Relaxed structures: Fm-3m KBr(100) on Ibam Na3AgO2(001)

5 cells of KBr(100) on 2 of Na3AgO2(001), with [031] along [010]; the film is strained by +4.3% and +4.1% in the plane and −0.9% along its normal. The learned potential PET-MAD placed the film on the substrate, for up to three pairs of terminations. DFT then relaxed up to 6 Å on each side of the interface, with the rest of the substrate held and the rest of the film rigid, and the same atoms of each slab alone.

The interface (32 Ag, 30 Br, 30 K, 96 Na and 64 O atoms), relaxed in r2SCAN+rVV10:
252
Lattice="0 10.7751 0 -10.795 0 0 0 0 56" pbc="T T F"
Na -8.101 5.378 7.297
Na -2.703 5.378 7.297
Na -5.909 2.129 7.434
Na -0.512 2.129 7.434
Na -10.286 8.637 7.433
Na -4.889 8.637 7.433
Ag -8.097 10.773 8.425
Ag -2.7 10.773 8.425
O -6.842 3.946 8.514
O -1.445 3.946 8.514
Ag -5.398 5.383 8.464
Ag -0.001 5.383 8.464
O -9.355 6.82 8.512
O -3.957 6.82 8.512
O -9.575 1.415 8.597
O -4.177 1.415 8.597
O -6.618 9.36 8.598
O -1.221 9.36 8.598
Na -8.111 8.188 9.849
Na -2.713 8.188 9.849
Na -5.397 -0.001 9.935
Na 0.001 -0.001 9.935
Na -8.08 2.579 9.853
Na -2.682 2.579 9.853
Na -10.736 2.81 10.036
Na -5.338 2.81 10.036
Na -8.095 5.384 10.042
Na -2.698 5.384 10.042
Na -5.456 7.962 10.037
Na -0.058 7.962 10.037
O -6.62 1.472 11.405
O -1.222 1.472 11.405
O -9.296 3.943 11.423
O -3.899 3.943 11.423
Ag -5.398 5.388 11.427
Ag 0 5.388 11.427
O -6.897 6.83 11.424
O -1.5 6.83 11.424
O -9.574 9.299 11.403
O -4.176 9.299 11.403
Ag -8.096 10.772 11.391
Ag -2.698 10.772 11.391
Na -5.397 0 12.864
Na 0 0 12.864
Na -8.096 2.587 12.864
Na -2.699 2.587 12.864
Na -5.397 2.801 12.864
Na 0 2.801 12.864
Na -8.096 5.388 12.864
Na -2.699 5.388 12.864
Na -5.397 7.974 12.864
Na 0 7.974 12.864
Na -8.096 8.189 12.864
Na -2.699 8.189 12.864
Ag -8.096 0 14.322
Ag -2.699 0 14.322
O -9.583 1.462 14.322
O -4.186 1.462 14.322
O -6.884 3.925 14.322
O -1.487 3.925 14.322
Ag -5.397 5.388 14.322
Ag 0 5.388 14.322
O -9.308 6.85 14.322
O -3.911 6.85 14.322
O -6.609 9.313 14.322
O -1.212 9.313 14.322
Na -5.397 0 15.78
Na 0 0 15.78
Na -8.096 2.587 15.78
Na -2.699 2.587 15.78
Na -5.397 2.801 15.78
Na 0 2.801 15.78
Na -8.096 5.388 15.78
Na -2.699 5.388 15.78
Na -5.397 7.974 15.78
Na 0 7.974 15.78
Na -8.096 8.189 15.78
Na -2.699 8.189 15.78
Ag -8.096 0 17.238
Ag -2.699 0 17.238
O -6.609 1.462 17.238
O -1.212 1.462 17.238
O -9.308 3.925 17.238
O -3.911 3.925 17.238
Ag -5.397 5.388 17.238
Ag 0 5.388 17.238
O -6.884 6.85 17.238
O -1.487 6.85 17.238
O -9.583 9.313 17.238
O -4.186 9.313 17.238
Na -5.397 0 18.696
Na 0 0 18.696
Na -8.096 2.587 18.696
Na -2.699 2.587 18.696
Na -5.397 2.801 18.696
Na 0 2.801 18.696
Na -8.096 5.388 18.696
Na -2.699 5.388 18.696
Na -5.397 7.974 18.696
Na 0 7.974 18.696
Na -8.096 8.189 18.696
Na -2.699 8.189 18.696
Ag -8.096 0 20.154
Ag -2.699 0 20.154
O -9.583 1.462 20.154
O -4.186 1.462 20.154
O -6.884 3.925 20.154
O -1.487 3.925 20.154
Ag -5.397 5.388 20.154
Ag 0 5.388 20.154
O -9.308 6.85 20.154
O -3.911 6.85 20.154
O -6.609 9.313 20.154
O -1.212 9.313 20.154
Na -5.397 0 21.612
Na 0 0 21.612
Na -8.096 2.587 21.612
Na -2.699 2.587 21.612
Na -5.397 2.801 21.612
Na 0 2.801 21.612
Na -8.096 5.388 21.612
Na -2.699 5.388 21.612
Na -5.397 7.974 21.612
Na 0 7.974 21.612
Na -8.096 8.189 21.612
Na -2.699 8.189 21.612
Ag -8.096 0 23.07
Ag -2.699 0 23.07
O -6.609 1.462 23.07
O -1.212 1.462 23.07
O -9.308 3.925 23.07
O -3.911 3.925 23.07
Ag -5.397 5.388 23.07
Ag 0 5.388 23.07
O -6.884 6.85 23.07
O -1.487 6.85 23.07
O -9.583 9.313 23.07
O -4.186 9.313 23.07
Na -5.397 0 24.528
Na 0 0 24.528
Na -8.096 2.587 24.528
Na -2.699 2.587 24.528
Na -5.397 2.801 24.528
Na 0 2.801 24.528
Na -8.096 5.388 24.528
Na -2.699 5.388 24.528
Na -5.397 7.974 24.528
Na 0 7.974 24.528
Na -8.096 8.189 24.528
Na -2.699 8.189 24.528
O -9.574 1.443 25.932
O -1.222 9.333 25.932
Ag -2.717 0.009 25.962
O -4.216 1.464 26.001
O -6.866 3.926 26.027
O -1.504 3.917 26.009
Ag -5.398 5.387 26.038
Ag -0.001 5.388 26.004
O -3.931 6.849 26.026
O -9.292 6.859 26.01
O -6.58 9.312 26.001
Ag -8.078 10.767 25.962
Na -0.001 0.001 27.305
Na -5.398 0.001 27.353
Na -8.153 2.571 27.358
Na -2.777 2.555 27.405
Na -8.021 8.222 27.405
Na -2.644 8.205 27.358
Na -0.014 2.765 27.455
Na -8.074 5.415 27.531
Na -2.724 5.362 27.53
Na -10.784 8.01 27.457
Na -5.402 2.849 27.636
Na -5.396 7.927 27.633
O -1.259 1.356 28.727
O -9.385 3.955 28.733
O -1.416 6.823 28.738
O -9.539 9.421 28.729
Ag -8.111 0.067 28.922
O -6.677 1.505 28.943
Ag -0.003 5.389 28.913
O -4.12 9.27 28.936
Ag -2.689 10.71 28.92
O -3.899 3.953 29.093
Ag -5.4 5.388 29.133
O -6.899 6.824 29.096
Na -1.851 3.165 29.909
Na -8.94 7.614 29.912
Na -7.711 3.323 29.963
Na -3.102 7.443 29.96
Na -5.405 10.762 30.046
Na -0.006 10.771 30.094
K -4.479 3.417 31.789
K -6.34 7.339 31.831
Br -0.938 2.038 32.414
K -0.008 5.382 32.423
Br -9.874 8.719 32.416
K -8.492 1.006 32.649
Br -7.614 4.264 32.577
Br -3.198 6.487 32.572
K -2.321 9.747 32.644
Br -5.415 10.74 32.73
Br -4.325 3.215 35.643
Br -6.499 7.538 35.639
K -1.129 2.176 35.719
Br -0.013 5.379 35.688
K -9.695 8.582 35.721
Br -8.673 1.069 35.783
K -7.516 4.329 35.768
K -3.306 6.426 35.765
Br -2.15 9.688 35.78
K -5.41 10.768 35.845
K -8.651 1.069 38.985
Br -1.095 2.147 38.985
K -4.333 3.224 38.985
Br -7.572 4.302 38.985
K -0.015 5.379 38.985
Br -3.254 6.457 38.985
K -6.492 7.534 38.985
Br -9.731 8.612 38.985
K -2.174 9.69 38.985
Br -5.413 10.767 38.985
Br -8.651 1.069 42.228
K -1.095 2.147 42.228
Br -4.333 3.224 42.228
K -7.572 4.302 42.228
Br -0.015 5.379 42.228
K -3.254 6.457 42.228
Br -6.492 7.534 42.228
K -9.731 8.612 42.228
Br -2.174 9.69 42.228
K -5.413 10.767 42.228
K -8.638 1.076 45.486
Br -1.101 2.142 45.471
K -4.32 3.231 45.486
Br -7.578 4.297 45.471
K -0.002 5.386 45.486
Br -3.26 6.452 45.471
K -6.479 7.541 45.486
Br -9.737 8.607 45.471
K -2.161 9.696 45.486
Br -5.419 10.762 45.471
Br -8.65 1.063 48.73
K -1.092 2.143 48.703
Br -4.332 3.218 48.73
K -7.569 4.298 48.703
Br -0.014 5.373 48.73
K -3.251 6.453 48.703
Br -6.491 7.528 48.73
K -9.728 8.608 48.703
Br -2.173 9.683 48.73
K -5.41 10.763 48.703

The strained slab of Fm-3m KBr(100) alone (30 Br and 30 K atoms), relaxed in r2SCAN+rVV10:
60
Lattice="0 10.7751 0 -10.795 0 0 0 0 30.24" pbc="T T F"
K -8.647 1.071 7.028
Br -1.095 2.144 6.999
K -4.331 3.233 7.031
Br -7.572 4.307 6.999
K -0.005 5.385 7.03
Br -3.249 6.465 6.996
K -6.479 7.541 7.024
Br -9.732 8.618 6.99
K -2.174 9.696 7.025
Br -5.409 10.773 6.989
K -5.399 0.019 10.232
K -1.097 2.16 10.236
K -7.58 4.316 10.242
K -3.261 6.476 10.241
K -9.728 8.629 10.241
Br -8.658 1.088 10.259
Br -4.341 3.237 10.26
Br -0.025 5.395 10.261
Br -6.494 7.551 10.255
Br -2.177 9.704 10.258
Br -5.422 0.007 13.506
K -8.66 1.084 13.506
Br -1.104 2.162 13.506
K -4.342 3.239 13.506
Br -7.581 4.317 13.506
K -0.024 5.394 13.506
Br -3.263 6.472 13.506
K -6.501 7.549 13.506
Br -9.74 8.627 13.506
K -2.183 9.704 13.506
K -5.422 0.007 16.749
Br -8.66 1.084 16.749
K -1.104 2.162 16.749
Br -4.342 3.239 16.749
K -7.581 4.317 16.749
Br -0.024 5.394 16.749
K -3.263 6.472 16.749
Br -6.501 7.549 16.749
K -9.74 8.627 16.749
Br -2.183 9.704 16.749
Br -5.428 0.002 19.992
K -8.647 1.091 20.007
Br -1.11 2.157 19.992
K -4.329 3.246 20.007
Br -7.587 4.312 19.992
K -0.011 5.401 20.007
Br -3.269 6.467 19.992
K -6.488 7.556 20.007
Br -9.746 8.622 19.992
K -2.17 9.711 20.007
K -5.419 0.003 23.224
K -1.101 2.158 23.224
K -7.578 4.313 23.224
K -3.26 6.468 23.224
K -9.737 8.623 23.224
Br -8.659 1.078 23.251
Br -4.341 3.233 23.251
Br -0.023 5.388 23.251
Br -6.5 7.543 23.251
Br -2.182 9.698 23.251
